Relaxed structures: LiRhS2

In LiRhS2, every Li atom was replaced by Na or K. Each began in the structure of LiRhS2, and the atoms and the lattice relaxed within its symmetry.

LiRhS2 (P-3m1), relaxed in WC (GPAW):
{"group": "P-3m1", "cell": {"a": 3.569, "c": 5.643}, "sites": [["Li", "1a", 0, 0, 0], ["Rh", "1b", 0, 0, 0.5], ["S", "2d", "1/3", "2/3", 0.288]]}

NaRhS2 (P-3m1), relaxed in WC (GPAW):
{"group": "P-3m1", "cell": {"a": 3.602, "c": 6.311}, "sites": [["Na", "1a", 0, 0, 0], ["Rh", "1b", 0, 0, 0.5], ["S", "2d", "1/3", "2/3", 0.3143]]}

KRhS2 (P-3m1), relaxed in PBEsol (VASP):
{"group": "P-3m1", "cell": {"a": 3.642, "c": 6.875}, "sites": [["K", "1a", 0, 0, 0], ["Rh", "1b", 0, 0, 0.5], ["S", "2d", "1/3", "2/3", 0.3358]]}

KRhS2 (P-3m1), relaxed in WC (GPAW):
{"group": "P-3m1", "cell": {"a": 3.654, "c": 6.879}, "sites": [["K", "1a", 0, 0, 0], ["Rh", "1b", 0, 0, 0.5], ["S", "2d", "1/3", "2/3", 0.3343]]}
